Relaxed point defects in YHf2N3 (P-3m1)

Each is one defect in a periodic cell, named by the atoms that it adds and removes. Nearby atoms may have rearranged, and its site needn't be the most stable one. Unless it was free, the lattice is the bulk crystal's, which may come from another functional.

W in place of one Y atom (Hf18N27WY8), relaxed in r2SCAN:
54
Lattice="9.7859 0 0 -4.8929 8.4748 0 4.8929 2.8249 8.0901" pbc="T T T"
W 0.005 0.003 0.002
Y 3.204 0.002 0.002
Y 6.591 0.002 0.002
Y -1.595 2.774 0.001
Y 1.604 2.774 0.002
Y -3.288 5.706 0.001
Y 0.005 5.653 0.007
Y 3.298 5.706 0.002
N 1.603 0.926 1.52
N 4.898 0.934 1.51
N 8.192 0.925 1.52
N 0.005 3.758 1.52
N 3.257 3.774 1.51
N 6.538 3.775 1.511
N -1.636 6.599 1.52
N 1.645 6.599 1.52
N 4.897 6.632 1.52
Hf 3.273 1.89 2.737
Hf 6.523 1.889 2.736
Hf 9.791 1.862 2.719
Hf 1.639 4.709 2.735
Hf 4.897 4.704 2.736
Hf 8.157 4.709 2.734
Hf 0.005 7.539 2.735
Hf 3.286 7.547 2.72
Hf 6.508 7.548 2.718
N 1.635 2.827 4.047
N 4.898 2.828 4.028
N 8.159 2.828 4.047
N 0.004 5.652 4.047
N 3.267 5.652 4.047
N 6.528 5.652 4.047
N -1.627 8.477 4.047
N 1.635 8.478 4.047
N 4.898 8.478 4.064
Hf 3.287 3.758 5.375
Hf 6.508 3.757 5.376
Hf 9.791 3.766 5.359
Hf 1.639 6.596 5.358
Hf 4.897 6.602 5.356
Hf 8.157 6.596 5.359
Hf 0.005 9.442 5.375
Hf 3.273 9.415 5.356
Hf 6.522 9.415 5.357
N 4.898 4.673 6.574
N 8.15 4.705 6.573
N 11.431 4.705 6.573
N 3.257 7.53 6.584
N 6.538 7.53 6.583
N 9.79 7.547 6.573
N 1.603 10.38 6.574
N 4.898 10.371 6.583
N 8.193 10.38 6.574
Y 9.791 5.653 8.086

W in place of one Hf atom (Hf17N27WY9), relaxed in r2SCAN:
54
Lattice="9.7859 0 0 -4.8929 8.4748 0 4.8929 2.8249 8.0901" pbc="T T T"
Y 9.786 0.013 0.031
Y 1.62 2.819 0.031
Y 8.166 2.819 0.031
N 1.648 0.932 1.519
N 4.893 0.949 1.523
N 8.138 0.932 1.519
N 0 3.786 1.519
N 3.253 3.761 1.519
N 6.533 3.761 1.519
N -1.638 6.588 1.523
N 1.638 6.588 1.523
N 4.893 6.602 1.519
Hf 3.229 1.882 2.728
Hf 6.557 1.882 2.728
Hf 1.613 4.68 2.728
Hf 4.893 4.708 2.735
Hf 8.173 4.68 2.728
Hf 0 7.533 2.746
Hf 3.277 7.563 2.728
Hf 6.509 7.563 2.728
W 9.786 1.883 2.851
N 4.893 2.813 4.043
N 9.786 5.639 4.039
N 3.252 5.656 4.043
N 6.534 5.656 4.043
N 1.64 8.48 4.039
N 8.146 8.48 4.039
N 1.697 2.863 4.058
N 8.089 2.863 4.058
N 4.893 8.399 4.058
Hf 9.786 3.733 5.298
Hf 3.291 9.433 5.298
Hf 6.495 9.433 5.298
Hf 3.266 3.769 5.366
Hf 6.52 3.769 5.366
Hf 1.639 6.587 5.356
Hf 4.893 6.587 5.366
Hf 8.147 6.587 5.356
Hf 0 9.426 5.356
N 4.893 4.708 6.566
N 8.152 4.706 6.57
N 11.42 4.706 6.57
N 3.265 7.532 6.57
N 6.521 7.532 6.57
N 9.786 7.533 6.558
N 1.631 10.362 6.57
N 4.893 10.358 6.578
N 8.155 10.362 6.57
Y 8.156 2.824 8.074
Y 11.415 2.824 8.074
Y 9.786 5.65 8.089
Y 1.631 8.475 8.089
Y 4.893 8.476 8.074
Y 8.155 8.475 8.089

W in place of one N atom (Hf18N26WY9), relaxed in r2SCAN:
54
Lattice="9.7859 0 0 -4.8929 8.4748 0 4.8929 2.8249 8.0901" pbc="T T T"
Y 3.265 0.004 0.007
Y 6.53 0.004 0.006
Y -1.627 2.826 0.007
Y 1.636 2.825 0.007
Y 4.898 2.828 0.024
Y -3.259 5.653 0.007
Y 3.269 5.653 0.006
Y 4.898 8.478 0.152
N 0.005 3.875 1.399
N -1.534 6.541 1.399
N 1.544 6.541 1.399
N 4.898 0.954 1.54
N 3.275 3.764 1.54
N 6.52 3.764 1.54
N 1.665 0.962 1.567
N 8.13 0.961 1.568
N 4.897 6.56 1.568
Hf 3.241 1.871 2.733
Hf 6.554 1.871 2.733
Hf 1.629 4.714 2.718
Hf 4.898 4.74 2.733
Hf 8.166 4.714 2.718
Hf 0.004 7.528 2.718
Hf 9.79 2.285 2.775
Hf 2.922 7.337 2.775
Hf 6.874 7.336 2.775
W 4.898 8.477 3.428
N 4.897 2.827 4.074
N 1.691 2.914 4.087
N 8.103 2.914 4.087
N 3.219 5.561 4.087
N 6.576 5.56 4.087
N 9.791 5.653 4.076
N -1.523 8.482 4.087
N 1.532 8.482 4.086
Hf 4.898 6.639 5.319
Hf 3.305 9.397 5.319
Hf 6.49 9.397 5.319
Hf 3.269 3.768 5.393
Hf 6.526 3.768 5.393
Hf 9.79 3.792 5.39
Hf 1.616 6.583 5.391
Hf 8.18 6.582 5.39
Hf 0.005 9.422 5.393
N 4.898 4.694 6.607
N 8.161 4.711 6.607
N 11.42 4.711 6.607
N 3.232 7.516 6.574
N 6.563 7.516 6.574
N 9.791 7.535 6.606
N 1.621 10.369 6.607
N 4.898 10.401 6.574
N 8.174 10.369 6.607
Y 4.898 8.477 8.028
